Relaxed structures: Cmcm HfSi2(010) on Pmmn Cu3Al(001)

8 cells of HfSi2(010) on 5 of Cu3Al(001), with [101] along [010]; the film is strained by +1.3% and −1.1% in the plane and +0.2% along its normal. The learned potential PET-MAD placed the film on the substrate, for up to three pairs of terminations. DFT then relaxed up to 6 Å on each side of the interface, with the rest of the substrate held and the rest of the film rigid, and the same atoms of each slab alone.

The strained slab of Cmcm HfSi2(010) alone (32 Hf and 64 Si atoms), relaxed in r2SCAN+rVV10:
96
Lattice="0 5.0961 0 -20.8757 0 0 0 0 25.92" pbc="T T F"
Si -19.605 0.003 6.619
Si -14.386 0.003 6.619
Si -9.167 0.003 6.618
Si -3.948 0.003 6.618
Si -16.995 2.55 6.617
Si -11.776 2.55 6.618
Si -6.557 2.55 6.618
Si -1.338 2.55 6.618
Hf -16.995 0.003 7.224
Hf -11.776 0.003 7.224
Hf -6.558 0.003 7.224
Hf -1.339 0.003 7.224
Hf -19.605 2.551 7.224
Hf -14.386 2.551 7.224
Hf -9.167 2.551 7.224
Hf -3.948 2.551 7.224
Si -18.3 1.277 9.317
Si -15.69 1.277 9.318
Si -13.081 1.277 9.317
Si -10.471 1.277 9.318
Si -7.862 1.277 9.317
Si -5.253 1.277 9.317
Si -2.643 1.277 9.317
Si -0.034 1.277 9.318
Si -18.3 3.825 9.318
Si -15.69 3.825 9.317
Si -13.081 3.825 9.318
Si -10.472 3.825 9.317
Si -7.862 3.825 9.318
Si -5.253 3.825 9.317
Si -2.643 3.825 9.318
Si -0.034 3.825 9.317
Hf -19.605 0.003 11.423
Hf -14.386 0.003 11.423
Hf -9.167 0.003 11.423
Hf -3.948 0.003 11.423
Hf -16.995 2.551 11.423
Hf -11.776 2.551 11.423
Hf -6.557 2.551 11.423
Hf -1.339 2.551 11.423
Si -16.994 0.002 12.187
Si -11.775 0.002 12.187
Si -6.556 0.002 12.187
Si -1.337 0.002 12.187
Si -19.603 2.55 12.187
Si -14.384 2.55 12.187
Si -9.165 2.55 12.187
Si -3.947 2.55 12.187
Si -18.297 1.279 13.737
Si -13.078 1.279 13.737
Si -7.859 1.279 13.737
Si -2.641 1.279 13.737
Si -15.688 3.827 13.737
Si -10.469 3.827 13.737
Si -5.25 3.827 13.737
Si -0.031 3.827 13.737
Hf -15.689 1.279 14.501
Hf -10.47 1.279 14.501
Hf -5.251 1.279 14.501
Hf -0.032 1.279 14.501
Hf -18.298 3.827 14.501
Hf -13.079 3.827 14.501
Hf -7.86 3.827 14.501
Hf -2.641 3.827 14.501
Si -19.603 0.008 16.615
Si -16.994 0.009 16.611
Si -14.384 0.008 16.615
Si -11.775 0.009 16.611
Si -9.165 0.008 16.615
Si -6.556 0.009 16.611
Si -3.946 0.008 16.615
Si -1.337 0.009 16.611
Si -19.603 2.557 16.611
Si -16.993 2.556 16.615
Si -14.384 2.557 16.611
Si -11.775 2.556 16.615
Si -9.165 2.557 16.611
Si -6.556 2.556 16.615
Si -3.946 2.557 16.611
Si -1.337 2.556 16.615
Hf -18.3 1.28 18.683
Hf -13.081 1.28 18.683
Hf -7.862 1.28 18.683
Hf -2.643 1.28 18.683
Hf -15.691 3.828 18.683
Hf -10.472 3.828 18.683
Hf -5.253 3.828 18.683
Hf -0.034 3.828 18.683
Si -15.69 1.28 19.388
Si -10.471 1.28 19.388
Si -5.252 1.28 19.388
Si -0.033 1.28 19.388
Si -18.299 3.828 19.388
Si -13.081 3.828 19.388
Si -7.862 3.828 19.388
Si -2.643 3.828 19.388

The interface (30 Al, 90 Cu, 32 Hf and 64 Si atoms), relaxed in r2SCAN+rVV10:
216
Lattice="0 5.0961 0 -20.8757 0 0 0 0 40.32" pbc="T T F"
Cu -18.787 2.546 7.044
Cu -14.612 2.546 7.044
Cu -10.436 2.546 7.044
Cu -6.261 2.546 7.044
Cu -2.086 2.546 7.044
Al -18.788 5.094 6.998
Al -14.613 5.094 6.998
Al -10.438 5.094 6.998
Al -6.263 5.094 6.998
Al -2.088 5.094 6.998
Cu -16.7 1.275 7.644
Cu -12.525 1.275 7.644
Cu -8.35 1.275 7.644
Cu -4.175 1.275 7.644
Cu 0 1.275 7.644
Cu -16.7 3.814 7.644
Cu -12.524 3.814 7.644
Cu -8.349 3.814 7.644
Cu -4.174 3.814 7.644
Cu 0.001 3.814 7.644
Cu -18.789 1.273 9.19
Cu -14.614 1.273 9.19
Cu -10.439 1.273 9.19
Cu -6.264 1.273 9.19
Cu -2.089 1.273 9.19
Cu -18.788 3.821 9.19
Cu -14.613 3.821 9.19
Cu -10.438 3.821 9.19
Cu -6.262 3.821 9.19
Cu -2.087 3.821 9.19
Al -16.701 2.548 9.899
Al -12.526 2.548 9.899
Al -8.351 2.548 9.899
Al -4.176 2.548 9.899
Al -0.001 2.548 9.899
Cu -16.701 5.095 9.876
Cu -12.526 5.095 9.876
Cu -8.351 5.095 9.876
Cu -4.176 5.095 9.876
Cu 0 5.095 9.876
Al -18.788 0 11.384
Al -14.613 0 11.384
Al -10.438 0 11.384
Al -6.263 0 11.384
Al -2.088 0 11.384
Cu -18.788 2.546 11.381
Cu -14.613 2.546 11.381
Cu -10.438 2.546 11.381
Cu -6.263 2.546 11.381
Cu -2.087 2.546 11.381
Cu -16.701 1.27 12.115
Cu -12.525 1.27 12.115
Cu -8.35 1.27 12.115
Cu -4.175 1.27 12.115
Cu 0 1.27 12.115
Cu -16.701 3.826 12.115
Cu -12.525 3.826 12.115
Cu -8.35 3.826 12.115
Cu -4.175 3.826 12.115
Cu 0 3.826 12.115
Cu -18.788 1.278 13.565
Cu -14.613 1.278 13.565
Cu -10.438 1.278 13.565
Cu -6.263 1.278 13.565
Cu -2.088 1.278 13.565
Cu -18.788 3.818 13.565
Cu -14.613 3.818 13.565
Cu -10.438 3.818 13.565
Cu -6.263 3.818 13.565
Cu -2.088 3.818 13.565
Cu -12.543 0.005 14.305
Cu -8.326 0.003 14.306
Al -12.541 2.542 14.331
Al -8.333 2.543 14.328
Al -20.857 2.555 14.332
Al -4.191 2.553 14.327
Cu -20.855 5.091 14.306
Cu -4.198 5.093 14.306
Cu -16.701 0 14.352
Al -16.7 2.548 14.376
Al -10.43 0.016 15.712
Cu -10.43 2.531 15.749
Cu -2.091 2.565 15.747
Al -2.091 5.08 15.709
Al -14.616 0.005 15.831
Al -6.26 0 15.832
Al -18.781 5.09 15.835
Cu -14.613 2.543 15.892
Cu -6.26 2.548 15.886
Cu -18.784 2.553 15.898
Cu -20.858 1.254 16.521
Cu -4.231 1.258 16.525
Cu -12.535 3.842 16.519
Cu -8.288 3.838 16.525
Cu -16.7 1.256 16.613
Cu -12.534 1.258 16.574
Cu -8.301 1.257 16.567
Cu -20.858 3.838 16.576
Cu -16.7 3.84 16.613
Cu -4.219 3.838 16.568
Cu -2.138 1.27 17.784
Cu -10.378 3.825 17.789
Cu -10.375 1.264 17.926
Cu -2.14 3.832 17.921
Cu -18.902 1.261 18.148
Cu -14.49 3.834 18.136
Cu -14.536 1.255 18.214
Cu -6.236 1.256 18.233
Cu -18.859 3.841 18.235
Cu -6.275 3.839 18.238
Al -16.691 2.548 18.735
Al -4.063 2.523 18.692
Al -0.217 2.509 18.669
Al -12.305 2.587 18.669
Al -8.446 2.571 18.693
Cu -4.016 0.022 18.836
Cu -0.275 0.018 18.802
Cu -12.25 5.08 18.797
Cu -8.493 5.073 18.838
Cu -16.689 5.095 18.872
Si -2.239 1.235 20.129
Si -10.257 3.859 20.132
Si -18.038 1.234 20.399
Si -15.323 3.859 20.392
Si -7.453 1.232 20.497
Si -5.035 3.863 20.505
Si -12.881 1.25 20.645
Si -20.471 3.847 20.625
Hf -10.177 1.292 21.085
Hf -2.307 3.802 21.082
Hf -15.432 1.3 21.233
Hf -4.915 1.304 21.246
Hf -17.928 3.793 21.237
Hf -7.575 3.79 21.244
Hf -20.55 1.289 21.28
Hf -12.812 3.808 21.285
Si -14.089 0.003 23.343
Si -11.456 0.008 23.296
Si -8.874 0.009 23.287
Si -19.27 2.545 23.344
Si -16.68 2.547 23.344
Si -14.091 2.55 23.345
Si -11.453 2.54 23.309
Si -8.88 2.538 23.294
Si -6.243 2.548 23.333
Si -3.604 2.558 23.293
Si -1.031 2.555 23.307
Si -19.272 5.092 23.341
Si -16.68 5.095 23.328
Si -6.243 5.095 23.321
Si -3.611 5.086 23.286
Si -1.028 5.087 23.293
Hf -17.985 1.273 25.443
Hf -12.766 1.273 25.443
Hf -7.547 1.273 25.443
Hf -2.328 1.273 25.443
Hf -20.595 3.821 25.443
Hf -15.376 3.821 25.443
Hf -10.157 3.821 25.443
Hf -4.938 3.821 25.443
Si -20.593 1.272 26.208
Si -15.374 1.272 26.208
Si -10.155 1.272 26.208
Si -4.936 1.272 26.208
Si -17.984 3.82 26.208
Si -12.765 3.82 26.208
Si -7.546 3.82 26.208
Si -2.327 3.82 26.208
Si -19.287 0.002 27.757
Si -14.068 0.002 27.757
Si -8.849 0.002 27.757
Si -3.63 0.002 27.757
Si -16.678 2.55 27.757
Si -11.459 2.55 27.757
Si -6.24 2.55 27.757
Si -1.021 2.55 27.757
Hf -16.679 0.002 28.522
Hf -11.46 0.002 28.522
Hf -6.241 0.002 28.522
Hf -1.022 0.002 28.522
Hf -19.288 2.55 28.522
Hf -14.069 2.55 28.522
Hf -8.85 2.55 28.522
Hf -3.631 2.55 28.522
Si -20.593 1.28 30.632
Si -17.983 1.278 30.636
Si -15.374 1.28 30.632
Si -12.764 1.278 30.636
Si -10.155 1.28 30.632
Si -7.545 1.278 30.636
Si -4.936 1.28 30.632
Si -2.327 1.278 30.636
Si -20.593 3.826 30.636
Si -17.984 3.828 30.632
Si -15.374 3.826 30.636
Si -12.765 3.828 30.632
Si -10.155 3.826 30.636
Si -7.546 3.828 30.632
Si -4.936 3.826 30.636
Si -2.327 3.828 30.632
Hf -19.29 0.003 32.703
Hf -14.071 0.003 32.703
Hf -8.852 0.003 32.703
Hf -3.633 0.003 32.703
Hf -16.681 2.551 32.703
Hf -11.462 2.551 32.703
Hf -6.243 2.551 32.703
Hf -1.024 2.551 32.703
Si -16.68 0.003 33.409
Si -11.461 0.003 33.409
Si -6.242 0.003 33.409
Si -1.023 0.003 33.409
Si -19.29 2.551 33.409
Si -14.071 2.551 33.409
Si -8.852 2.551 33.409
Si -3.633 2.551 33.409

The interface (30 Al, 90 Cu, 32 Hf and 64 Si atoms), relaxed in r2SCAN+rVV10:
216
Lattice="0 5.0961 0 -20.8757 0 0 0 0 40.32" pbc="T T F"
Cu -18.79 1.264 7.131
Cu -14.615 1.264 7.131
Cu -10.44 1.264 7.131
Cu -6.265 1.264 7.131
Cu -2.089 1.264 7.131
Cu -18.79 3.83 7.131
Cu -14.615 3.83 7.131
Cu -10.44 3.83 7.131
Cu -6.265 3.83 7.131
Cu -2.09 3.83 7.131
Al -16.701 2.549 7.653
Al -12.526 2.549 7.653
Al -8.351 2.549 7.653
Al -4.176 2.549 7.653
Al -0.001 2.549 7.653
Cu -16.701 5.094 7.733
Cu -12.526 5.094 7.733
Cu -8.35 5.094 7.733
Cu -4.175 5.094 7.733
Cu 0 5.094 7.733
Al -18.786 0 9.274
Al -14.611 0 9.274
Al -10.436 0 9.274
Al -6.261 0 9.274
Al -2.086 0 9.274
Cu -18.788 2.547 9.289
Cu -14.613 2.547 9.289
Cu -10.438 2.547 9.289
Cu -6.263 2.547 9.289
Cu -2.088 2.547 9.289
Cu -16.701 1.281 9.979
Cu -12.525 1.281 9.979
Cu -8.35 1.281 9.979
Cu -4.175 1.281 9.979
Cu 0 1.281 9.979
Cu -16.701 3.815 9.98
Cu -12.526 3.815 9.98
Cu -8.351 3.815 9.98
Cu -4.176 3.815 9.98
Cu -0.001 3.815 9.98
Cu -18.788 1.276 11.46
Cu -14.613 1.276 11.46
Cu -10.438 1.276 11.46
Cu -6.263 1.276 11.46
Cu -2.088 1.276 11.46
Cu -18.788 3.819 11.458
Cu -14.613 3.819 11.458
Cu -10.438 3.819 11.458
Cu -6.263 3.819 11.458
Cu -2.088 3.819 11.458
Cu -16.701 0 12.188
Cu -12.525 0 12.188
Cu -8.35 0 12.188
Cu -4.175 0 12.188
Cu 0 0 12.188
Al -16.701 2.548 12.201
Al -12.525 2.548 12.201
Al -8.35 2.548 12.201
Al -4.175 2.548 12.201
Al 0 2.548 12.201
Al -18.788 0 13.654
Al -14.613 0 13.654
Al -10.438 0 13.654
Al -6.263 0 13.654
Al -2.088 0 13.654
Cu -18.788 2.548 13.667
Cu -14.613 2.548 13.667
Cu -10.438 2.548 13.667
Cu -6.263 2.548 13.667
Cu -2.088 2.548 13.667
Cu -16.694 1.267 14.4
Cu -12.528 1.262 14.438
Cu -8.358 1.269 14.402
Cu -4.168 1.273 14.414
Cu -0.002 1.275 14.413
Cu -16.694 3.829 14.402
Cu -12.523 3.835 14.437
Cu -8.356 3.831 14.4
Cu -4.171 3.82 14.414
Cu -0.009 3.823 14.415
Cu -18.801 1.288 15.878
Cu -14.605 1.257 15.908
Cu -10.45 1.261 15.907
Cu -6.251 1.285 15.877
Cu -2.083 1.29 15.872
Cu -18.802 3.811 15.876
Cu -14.602 3.841 15.905
Cu -10.446 3.845 15.907
Cu -6.25 3.808 15.878
Cu -2.094 3.807 15.881
Cu -8.382 0.007 16.576
Cu -4.169 0 16.584
Cu -0.007 0.001 16.584
Al -16.724 2.55 16.56
Al -12.526 2.552 16.621
Al -8.328 2.552 16.56
Cu -16.669 5.095 16.576
Cu -12.526 0.003 16.722
Al -4.133 2.534 16.658
Al -0.044 2.555 16.658
Al -2.088 0.016 18.039
Al -18.812 0.001 18.058
Cu -14.623 2.553 18.071
Cu -10.431 2.553 18.071
Al -6.24 5.092 18.058
Cu -6.16 2.54 18.239
Cu -18.892 2.555 18.238
Al -14.595 0.001 18.616
Al -10.458 0.01 18.62
Cu -16.707 1.264 18.709
Cu -8.345 1.283 18.716
Cu -16.708 3.823 18.717
Cu -8.347 3.842 18.708
Cu -4.124 1.213 18.841
Cu -0.066 1.231 18.797
Cu -4.097 3.859 18.779
Cu -0.066 3.877 18.823
Cu -12.531 1.353 18.881
Cu -12.522 3.754 18.885
Cu -2.088 2.545 19.405
Si -17.755 2.533 20.425
Si -7.301 2.585 20.425
Hf -15.099 2.551 20.808
Hf -9.956 2.568 20.808
Hf -2.089 0.009 20.912
Hf -7.282 0.028 20.964
Hf -20.353 2.52 21.037
Hf -4.704 2.607 21.035
Hf -17.774 5.091 20.964
Hf -12.528 0.011 21.12
Si -12.528 2.559 21.267
Si -9.893 0.031 21.645
Si -4.693 0.05 21.602
Si -20.362 5.077 21.604
Si -15.163 5.088 21.644
Si -2.091 2.559 21.7
Si -16.526 1.419 22.956
Si -6.078 1.388 23.043
Si -18.978 3.737 23.046
Si -8.531 3.701 22.956
Si -11.267 1.357 23.112
Si -13.79 3.763 23.112
Si -0.799 1.257 23.184
Si -3.381 3.866 23.182
Hf -19.072 1.223 23.947
Hf -8.649 1.223 23.928
Hf -13.885 1.256 23.927
Hf -3.417 1.297 23.941
Hf -0.764 3.825 23.941
Hf -16.408 3.898 23.928
Hf -11.171 3.865 23.927
Hf -5.985 3.901 23.947
Si -20.355 0.013 26.031
Si -17.748 0.012 26.031
Si -15.136 0.013 26.031
Si -12.529 0.012 26.031
Si -9.917 0.013 26.031
Si -7.311 0.012 26.031
Si -4.698 0.013 26.031
Si -2.092 0.012 26.031
Si -20.358 2.56 26.031
Si -17.745 2.561 26.031
Si -15.139 2.56 26.031
Si -12.527 2.561 26.031
Si -9.92 2.56 26.031
Si -7.308 2.561 26.031
Si -4.701 2.56 26.031
Si -2.089 2.561 26.031
Hf -16.445 1.286 28.135
Hf -11.226 1.286 28.135
Hf -6.007 1.286 28.135
Hf -0.788 1.286 28.135
Hf -19.054 3.834 28.135
Hf -13.835 3.834 28.135
Hf -8.617 3.834 28.135
Hf -3.397 3.834 28.135
Si -19.053 1.285 28.899
Si -13.834 1.285 28.899
Si -8.615 1.285 28.899
Si -3.396 1.285 28.899
Si -16.444 3.833 28.899
Si -11.225 3.833 28.899
Si -6.006 3.833 28.899
Si -0.787 3.833 28.899
Si -17.747 0.011 30.472
Si -12.528 0.011 30.472
Si -7.309 0.011 30.472
Si -2.09 0.011 30.472
Si -20.356 2.559 30.472
Si -15.137 2.559 30.472
Si -9.918 2.559 30.472
Si -4.699 2.559 30.472
Hf -20.357 0.012 31.136
Hf -15.138 0.012 31.136
Hf -9.919 0.012 31.136
Hf -4.7 0.012 31.136
Hf -17.748 2.56 31.136
Hf -12.529 2.56 31.136
Hf -7.31 2.56 31.136
Hf -2.091 2.56 31.136
Si -19.047 1.285 33.28
Si -16.445 1.29 33.289
Si -13.828 1.285 33.28
Si -11.226 1.29 33.289
Si -8.609 1.285 33.28
Si -6.007 1.29 33.289
Si -3.39 1.285 33.28
Si -0.788 1.29 33.289
Si -19.054 3.838 33.289
Si -16.438 3.833 33.28
Si -13.835 3.838 33.289
Si -11.219 3.833 33.28
Si -8.616 3.838 33.289
Si -6 3.833 33.28
Si -3.397 3.838 33.289
Si -0.781 3.833 33.28

The strained slab of Cmcm HfSi2(010) alone (32 Hf and 64 Si atoms), relaxed in r2SCAN+rVV10:
96
Lattice="0 5.0961 0 -20.8757 0 0 0 0 26.88" pbc="T T F"
Si -17.75 2.572 6.908
Si -12.531 2.571 6.905
Si -7.313 2.574 6.906
Si -2.094 2.572 6.907
Hf -17.749 0.024 7.684
Hf -12.53 0.023 7.684
Hf -7.311 0.025 7.684
Hf -2.092 0.024 7.684
Hf -20.36 2.57 7.655
Hf -15.14 2.57 7.655
Hf -9.922 2.57 7.655
Hf -4.703 2.571 7.655
Si -20.358 0.022 8.382
Si -15.139 0.022 8.382
Si -9.92 0.022 8.382
Si -4.702 0.022 8.382
Si -16.562 1.42 9.68
Si -11.343 1.419 9.68
Si -6.124 1.42 9.681
Si -0.905 1.42 9.68
Si -18.935 3.72 9.678
Si -13.716 3.72 9.679
Si -8.497 3.72 9.678
Si -3.278 3.72 9.678
Hf -19.115 1.231 10.629
Hf -13.896 1.231 10.629
Hf -8.677 1.231 10.629
Hf -3.458 1.231 10.629
Hf -16.382 3.909 10.629
Hf -11.163 3.908 10.629
Hf -5.944 3.909 10.629
Hf -0.725 3.909 10.629
Si -20.356 0.022 12.723
Si -17.749 0.021 12.723
Si -15.137 0.022 12.723
Si -12.53 0.021 12.723
Si -9.918 0.022 12.723
Si -7.311 0.021 12.723
Si -4.699 0.022 12.723
Si -2.092 0.021 12.723
Si -20.359 2.569 12.723
Si -17.746 2.57 12.723
Si -15.14 2.569 12.723
Si -12.527 2.57 12.723
Si -9.921 2.569 12.723
Si -7.309 2.57 12.723
Si -4.702 2.569 12.723
Si -2.09 2.57 12.723
Hf -16.446 1.295 14.826
Hf -11.227 1.295 14.826
Hf -6.008 1.295 14.826
Hf -0.789 1.295 14.826
Hf -19.055 3.843 14.826
Hf -13.836 3.843 14.826
Hf -8.617 3.843 14.826
Hf -3.398 3.843 14.826
Si -19.054 1.294 15.59
Si -13.835 1.294 15.59
Si -8.616 1.294 15.59
Si -3.397 1.294 15.59
Si -16.444 3.842 15.59
Si -11.225 3.842 15.59
Si -6.006 3.842 15.59
Si -0.787 3.842 15.59
Si -17.748 0.02 17.163
Si -12.529 0.02 17.163
Si -7.31 0.02 17.163
Si -2.091 0.02 17.163
Si -20.357 2.568 17.163
Si -15.138 2.568 17.163
Si -9.919 2.568 17.163
Si -4.7 2.568 17.163
Hf -20.358 0.021 17.827
Hf -15.139 0.021 17.827
Hf -9.92 0.021 17.827
Hf -4.701 0.021 17.827
Hf -17.748 2.569 17.827
Hf -12.53 2.569 17.827
Hf -7.311 2.569 17.827
Hf -2.092 2.569 17.827
Si -19.048 1.294 19.971
Si -16.445 1.299 19.981
Si -13.829 1.294 19.971
Si -11.227 1.299 19.981
Si -8.61 1.294 19.971
Si -6.008 1.299 19.981
Si -3.391 1.294 19.971
Si -0.789 1.299 19.981
Si -19.055 3.847 19.981
Si -16.439 3.842 19.971
Si -13.836 3.847 19.981
Si -11.22 3.842 19.971
Si -8.617 3.847 19.981
Si -6.001 3.842 19.971
Si -3.398 3.847 19.981
Si -0.782 3.842 19.971
